Relaxed structures: amorphous Zn61Sn32Al7 oxide

A learned potential made each cell by melting and quenching, and DFT then relaxed it at 0 K.

A cell of the glass, with its volume free (Al2O57Sn14Zn26), relaxed in r2SCAN+rVV10:
99
Lattice="10.5031 0 0 0 10.5031 0 0 0 10.5031" pbc="T T T"
O 4.961 2.958 0.093
Sn 9.692 10.08 0.104
Zn 3.682 10.493 0.114
O 1.102 9.522 0.184
Sn 6.62 1.816 0.31
Zn 1.385 2.156 0.322
O 4.57 6.045 0.26
O 1.758 6.817 0.283
O 5.543 0.104 0.495
Zn 9.224 4.11 0.518
O 9.214 6.109 0.512
O 7.169 8.36 0.615
O 8.034 0.377 0.973
O 2.496 3.786 1.132
Zn 7.368 6.545 1.207
O 2.644 0.9 1.331
Zn 0.183 7.209 1.339
Sn 3.572 7.473 1.308
O 0.066 1.043 1.442
Sn 4.469 4.394 1.456
Al 1.336 10.226 1.927
O 6.255 5.151 2.082
O 9.974 8.93 2.066
Sn 6.467 9.616 2.071
O 6.946 2.291 2.316
O 9.312 3.766 2.393
O 2.267 8.635 2.446
Zn 9.016 1.776 2.47
O 5.114 8.172 2.468
Zn 2.411 2.317 2.702
O 3.639 5.996 2.797
O 4.167 3.22 3.106
O 7.788 6.696 3.226
O 5.318 0.314 3.286
O 0.244 6.668 3.293
Zn 7.748 4.614 3.357
O 1.718 0.42 3.629
Zn 0.07 4.608 3.644
Zn 5.708 6.639 3.567
O 7.707 9.431 3.742
Sn 9.155 7.987 3.779
Sn 5.69 2.208 3.92
O 1.554 3.439 4.028
Zn 3.597 10.496 4.13
Zn 2.969 4.829 4.163
Sn 1.786 7.854 4.223
O 9.049 1.198 4.361
O 6.387 3.944 4.733
Zn 0.283 0.585 4.914
O 9.113 4.594 4.975
O 0.187 8.877 4.986
O 3.303 8.836 5.103
Al 7.712 10.478 5.189
O 1.871 6.219 5.26
O 4.141 1.556 5.38
Zn 8.532 2.819 5.443
O 5.628 6.952 5.526
O 6.89 1.541 5.568
Zn 2.38 2.657 5.685
O 8.705 7.488 5.941
O 3.411 4.323 6.04
O 6.122 9.746 6.026
Zn 5.279 4.139 6.296
O 1.071 1.45 6.513
O 8.892 10.185 6.515
Zn 9.805 5.335 6.575
Sn 4.597 8.466 6.603
Sn 7.086 6.706 6.915
Sn 5.453 0.936 6.989
O 0.828 4.142 6.999
Sn 2.211 5.627 7.146
Sn 10.068 8.642 7.108
O 8.833 2.765 7.401
Zn 2.217 0.35 7.726
O 0.389 6.725 7.697
O 3.409 7.197 7.661
O 1.332 9.202 7.738
O 4.041 10.174 7.692
O 5.313 2.744 7.751
O 5.957 5.23 7.756
Zn 8.406 0.883 7.979
O 8.441 5.646 7.988
Sn 0.281 2.58 8.145
O 6.02 7.926 8.126
Zn 7.364 3.911 8.358
O 6.683 0.575 8.718
O 3.008 4.828 8.815
Zn 4.651 6.218 8.889
O 2.191 1.91 8.951
Zn 3.821 3.057 8.977
O 9.194 8.675 9.035
O 9.975 0.931 9.095
Zn 9.507 6.707 9.252
Zn 1.992 8.304 9.325
Zn 6.435 9.235 9.524
O 0.274 3.666 9.892
O 7.801 3.203 10.067
O 3.762 8.654 10.191
Zn 1.723 4.958 10.308

A cell of the glass, with its volume free (Al4O58Sn13Zn26), relaxed in r2SCAN+rVV10:
101
Lattice="10.7829 0 0 0 10.7829 0 0 0 10.7829" pbc="T T T"
O 3.271 5.311 0.202
Zn 9.845 1.665 0.386
Sn 5.659 0.356 0.571
Sn 2.252 1.451 0.622
O 7.652 10.64 0.639
O 9.993 8.619 0.737
Sn 4.357 3.797 0.948
Zn 1.003 9.377 0.899
O 6.078 4.86 1.041
O 0.69 6.204 1.031
Zn 0.365 4.287 1.224
O 9.107 4.764 1.26
Sn 9.276 6.777 1.279
Sn 7.573 3.401 1.37
Sn 2.616 6.868 1.378
O 0.749 0.439 1.472
O 3.759 0.436 1.491
O 5.809 2.29 1.453
O 4.617 7.447 1.644
O 2.877 2.937 2.017
O 9.055 2.093 2.104
O 2.214 8.718 2.288
O 7.64 7.504 2.395
Zn 7.592 9.514 2.371
Zn 6.09 6.339 2.499
Zn 4.138 9.239 2.452
O 5.837 10.242 2.461
Zn 10.302 0.862 2.992
O 9.306 10.025 3.124
O 0.358 3.954 3.181
O 2.607 5.895 3.15
O 10.034 6.946 3.239
Zn 4.711 1 3.277
O 7.557 4.002 3.334
Zn 9.375 3.413 3.67
Zn 0.702 5.807 3.671
Zn 1.83 10.168 3.722
Zn 1.981 3.001 3.757
O 5.206 5.286 3.923
O 1.1 1.209 4.144
O 3.698 10.361 4.221
O 5.546 2.205 4.409
Al 6.162 3.856 4.363
Sn 9.622 8.523 4.363
O 0.748 9.024 4.824
Sn 3.508 5.759 4.987
O 3.075 3.772 5.174
O 9.365 2.304 5.258
O 8.009 9.51 5.36
O 1.297 5.881 5.535
O 3.219 7.696 5.57
Zn 8.394 0.634 5.672
Zn 0.225 1.411 5.85
Zn 3.887 9.606 5.869
O 6.642 3.924 6.044
O 9.863 7.624 6.224
Zn 5.762 1.858 6.281
Sn 1.284 7.794 6.348
O 4.944 6.018 6.721
Zn 2.818 2.804 6.807
Zn 8.497 3.366 6.8
O 10.011 10.607 6.781
O 7.496 1.633 7.092
Zn 0.696 5.069 7.207
Sn 8.625 8.948 7.208
O 4.214 1.62 7.361
Al 6.032 4.773 7.44
O 1.191 1.583 7.518
Al 5.329 7.566 7.544
O 7.097 7.599 7.485
O 4.647 9.203 7.506
O 1.947 9.394 7.549
O 10.104 3.869 7.855
O 1.43 6.716 8.045
O 2.218 4.135 8.102
O 7.552 4.906 8.28
Sn 0.508 10.618 8.38
O 4.982 4.023 8.616
O 7.68 10.043 8.593
O 10.12 8.771 8.763
Al 4.657 2.328 8.902
Zn 0.839 3 8.869
Zn 7.709 1.256 8.973
Zn 3.412 5.419 8.968
Zn 7.88 6.63 9.006
O 4.489 7.184 9.107
Sn 3.338 9.12 9.154
Zn 9.059 4.348 9.494
O 5.871 1.326 9.624
Zn 0.44 7.172 9.631
O 9.89 0.427 9.729
O 2.076 10.768 9.808
O 9.575 6.202 9.929
Sn 8.719 9.474 10.213
O 3.572 2.532 10.283
O 8.297 2.753 10.302
O 2.094 8.094 10.438
O 4.836 9.537 10.413
O 7.523 7.78 10.522
Zn 5.609 7.74 10.746
O 0.726 2.787 10.777

A cell of the glass, with its volume free (Al2O57Sn14Zn26), relaxed in r2SCAN+rVV10:
99
Lattice="10.5644 0 0 0 10.5644 0 0 0 10.5644" pbc="T T T"
Sn 3.71 0.961 0.115
O 0.287 7.478 0.166
O 2.701 2.92 0.301
O 5.225 7.526 0.331
Sn 9.051 0.182 0.401
Sn 1.267 9.21 0.79
Zn 8.774 7.329 0.852
O 5.215 1.924 0.961
Sn 6.24 9.124 1.109
O 0.177 4.38 1.153
O 2.436 0.195 1.448
O 7.392 3.271 1.451
Sn 3.791 6.742 1.468
Zn 0.809 6.25 1.604
O 9.685 1.642 1.665
O 7.509 0.151 1.807
Zn 8.823 4.641 1.862
Sn 1.826 3.491 2.03
O 2.333 8.033 2.056
O 10.297 9.786 2.096
O 7.453 7.964 2.315
O 2.31 5.408 2.523
O 9.641 6.451 2.517
Zn 5.177 2.84 2.655
O 4.989 9.268 2.664
Sn 8.073 2.053 2.941
Al 0.176 0.874 3.035
O 4.758 6.23 3.087
Zn 8.558 9.419 3.134
O 3.387 2.845 3.159
O 0.651 2.627 3.363
Zn 2.935 9.441 3.364
O 8.602 3.848 3.81
Zn 6.076 7.492 3.801
O 6.315 1.885 3.872
Zn 5.717 0.011 3.987
O 1.493 0.243 4.052
O 9.233 0.808 4.153
Zn 3.065 6.101 4.273
Sn 9.367 6.831 4.406
Zn 3.119 1.496 4.48
O 7.216 9.534 4.635
Zn 10.531 3.654 4.922
O 2.44 7.913 4.86
O 4.029 10.326 4.856
O 7.55 6.447 4.999
O 9.752 8.7 5.048
O 0.131 5.726 5.326
Zn 7.628 4.467 5.483
O 5.237 7.57 5.626
O 3.446 4.992 5.719
Zn 1.047 0.871 5.89
Sn 8.479 10.371 5.909
O 1.431 2.759 5.995
Zn 0.902 8.39 5.986
O 4.087 2.213 6.153
Sn 3.738 8.785 6.2
Al 2.922 3.548 6.478
O 9.242 3.715 6.5
Zn 6.936 7.625 6.691
O 2.072 9.972 6.726
O 7.442 1.416 6.75
Zn 4.682 5.941 6.838
Zn 5.856 2.683 6.903
O 6.286 4.566 6.908
O 10.005 0.607 6.993
Zn 10.016 5.454 7.172
O 7.774 9.273 7.474
Zn 3.889 0.895 7.557
O 4.809 9.723 7.636
O 3.196 7.298 7.665
O 8.457 6.513 7.795
Sn 8.99 2.229 7.864
O 0.327 8.151 7.882
O 2.99 3.767 8.188
O 5.811 6.914 8.266
Zn 1.295 10.014 8.48
Zn 6.473 10.55 8.469
Zn 9.061 8.257 8.619
O 5.446 1.825 8.71
O 0.619 5.347 8.665
Sn 7.055 5.479 8.892
O 2.612 0.948 9.009
O 7.907 3.609 8.952
Sn 1.65 7.004 9.014
Zn 1.644 2.727 9.054
Zn 4.509 8.278 9.131
O 10.369 2.635 9.215
O 7.93 1.105 9.563
Zn 3.78 4.394 9.761
O 2.487 8.762 9.76
Zn 9.959 4.453 9.923
O 5.655 4.485 10.038
O 0.144 10.276 10.003
Sn 6.578 2.661 10.217
O 5.215 10.113 10.228
O 2.853 5.986 10.414
O 8.136 8.929 10.379
O 8.383 5.649 10.538

A cell of the glass, with its volume free (Al2O57Sn14Zn26), relaxed in r2SCAN+rVV10:
99
Lattice="10.6358 0 0 0 10.6358 0 0 0 10.6358" pbc="T T T"
O 1.991 5.654 0.056
O 3.665 7.829 0.067
Zn 7.745 6.338 0.22
O 0.17 1.205 0.344
Zn 4.306 2.545 0.391
O 8.192 8.316 0.466
Sn 7.081 9.978 0.61
O 6.137 1.337 0.811
O 2.364 2.664 0.94
Sn 1.064 4.261 1.276
Zn 1.185 9.45 1.374
Sn 3.046 6.665 1.549
O 3.124 10.099 1.581
O 4.97 3.662 1.834
O 10.399 5.613 2.099
O 7.471 5.942 2.118
Sn 9.922 1.492 2.168
O 1.531 7.754 2.306
Zn 7.999 7.862 2.348
O 6.364 9.319 2.348
O 8.524 0.076 2.39
Zn 2.508 1.135 2.424
O 8.44 2.875 2.374
Sn 6.484 2.515 2.479
O 2.49 4.98 2.592
Zn 4.43 9.124 2.688
O 0.727 0.202 2.834
O 0.411 3.099 2.82
O 4.554 7.054 2.758
Zn 8.838 4.713 2.894
Zn 5.867 5.698 3.191
Al 0.245 6.941 3.197
Zn 3.906 3.675 3.513
O 9.489 7.906 3.567
O 6.225 1.099 3.807
O 3.5 1.784 3.881
O 6.163 3.854 3.996
Sn 7.459 10.215 4.082
Zn 1.289 4.395 4.243
O 7.025 8.33 4.57
O 4.301 9.401 4.606
Zn 0.463 0.065 4.768
O 0.767 6.254 4.783
O 8.744 5.058 4.861
Zn 8.306 6.971 4.904
Zn 4.712 0.635 5.035
O 2.9 4.092 5.234
O 6.078 6.033 5.281
O 9.087 10.522 5.31
O 0.783 1.86 5.383
Sn 5.264 7.913 5.511
Zn 2.612 2.236 5.709
O 8.226 2.51 5.835
Sn 7.079 4.183 5.782
O 3.572 6.958 5.888
Zn 1.822 7.543 6.088
O 1.082 9.34 6.093
O 6.46 10.522 6.066
Zn 4.132 5.168 6.286
Zn 10.198 5.786 6.308
Zn 10.19 2.669 6.477
Zn 9.821 9.025 6.509
O 3.703 1.007 6.739
O 9.056 7.301 6.717
O 5.376 3.773 6.854
Sn 7.976 0.875 6.983
O 0.053 4.342 7.447
O 5.997 8.028 7.409
Zn 2.356 10.277 7.361
O 7.763 4.834 7.623
Zn 5.512 10.134 7.901
Zn 4.52 2.256 8.029
O 1.107 6.824 7.968
Zn 7.666 6.884 7.996
O 8.896 9.923 7.969
O 9.345 2.004 8.213
O 6.509 1.21 8.343
O 3.705 9.21 8.267
O 2.596 3.313 8.396
O 3.899 5.791 8.394
O 1.03 0.631 8.454
Zn 5.853 4.696 8.68
Sn 1.953 5.168 8.681
Sn 9.242 4.08 8.93
Sn 4.728 7.585 9.015
Sn 9.953 0.125 9.444
O 6.342 6.417 9.492
Zn 10.543 7.456 9.51
O 5.421 3.112 9.582
O 9.242 6.063 9.569
Sn 1.731 2.016 9.716
O 3.539 1.13 9.75
Al 6.924 2.065 9.91
O 5.695 9.435 9.879
O 0.408 3.739 10.005
O 7.932 3.489 10.239
O 8.226 0.681 10.312
O 0.266 9.14 10.282
Zn 3.778 9.948 10.364

A cell of the glass, with its volume free (Al4O58Sn13Zn26), relaxed in r2SCAN+rVV10:
101
Lattice="10.7214 0 0 0 10.7214 0 0 0 10.7214" pbc="T T T"
Zn 0.522 0.6 0.089
Zn 5.142 9.113 0.181
Zn 6.799 3.806 0.299
Zn 2.97 4.526 0.261
O 10.07 9.778 0.357
Sn 10.416 3.938 0.713
O 8.338 1.37 0.806
O 5.738 2.333 0.761
O 6.323 5.644 0.995
O 4.184 10.668 1.082
O 2.925 2.883 1.26
O 2.134 8.055 1.47
Sn 8.365 10.187 1.493
Zn 8.82 6.954 1.577
O 1.517 0.501 1.698
O 5.078 7.97 1.921
O 9.262 5.164 2.051
O 10.287 2.743 2.301
Al 5.295 6.265 2.292
Zn 5.374 1.18 2.362
Sn 2.642 9.764 2.363
O 1.33 4.793 2.502
O 3.838 5.328 2.455
Zn 8.414 1.999 2.632
Zn 2.253 6.536 2.637
O 8.546 8.484 2.559
O 6.807 0.023 2.757
O 9.399 0.336 3.211
Sn 2.945 3.591 3.227
Zn 5.699 9.237 3.208
Zn 0.494 0.963 3.253
Zn 7.827 4.877 3.402
Zn 10.55 4.319 3.522
O 4.471 2.328 3.614
O 6.217 5.934 3.758
O 3.998 10.075 3.782
O 1.247 9.614 3.88
O 7.57 3.04 4.062
O 1.808 2.063 4.282
Zn 8.942 9.487 4.271
O 2.329 7.02 4.564
O 8.612 6.256 4.692
O 6.915 8.885 4.822
Zn 5.806 2.71 4.938
Zn 3.482 0.828 4.952
O 3.131 4.426 5.103
O 10.178 3.859 5.28
Sn 6.763 6.983 5.392
Sn 1.157 8.379 5.452
Zn 8.697 2.28 5.569
O 5.463 0.86 5.673
Al 3.34 6.072 5.667
O 10.13 9.294 5.809
O 8.132 0.359 5.911
Zn 1.102 2.708 5.955
Al 6.547 10.259 5.954
O 4.899 6.871 6.079
Sn 9.377 5.4 6.332
O 0.293 6.632 6.549
O 5.201 3.342 6.706
O 2.574 8.881 6.74
O 2.929 1.074 6.915
O 10.333 1.734 6.987
O 8.174 3.515 7.046
O 7.567 6.171 7.091
O 5.991 9.359 7.317
Sn 9.522 10.576 7.309
Zn 3.536 3.986 7.419
Zn 4.903 1.468 7.459
O 1.515 3.773 7.523
Zn 6.489 4.454 7.456
O 2.984 5.969 7.454
Zn 4.524 8.043 7.742
O 8.819 8.872 8.197
Sn 2.438 10.281 8.164
O 9.901 4.96 8.268
Sn 1.141 5.687 8.266
O 0.428 10.071 8.505
Sn 9.317 2.784 8.589
O 8.403 1.009 8.68
Zn 7.04 8.961 8.887
Zn 1.729 2.654 9.064
O 5.246 0.931 9.212
O 6.419 4.892 9.293
Zn 8.257 5.718 9.313
O 1.085 7.429 9.274
O 3.565 9.047 9.277
O 3.576 3.304 9.368
O 5.761 7.646 9.454
Sn 10.18 8.496 9.597
O 2.28 0.865 9.721
O 0.032 2.363 10.009
Zn 6.981 0.991 10.123
Al 5.5 6.112 10.17
O 8.659 3.896 10.287
O 1.087 4.848 10.271
O 3.786 6.099 10.391
O 9.045 7.052 10.393
Zn 2.708 7.679 10.385
Sn 3.978 1.679 10.628
O 7.029 9.756 10.701
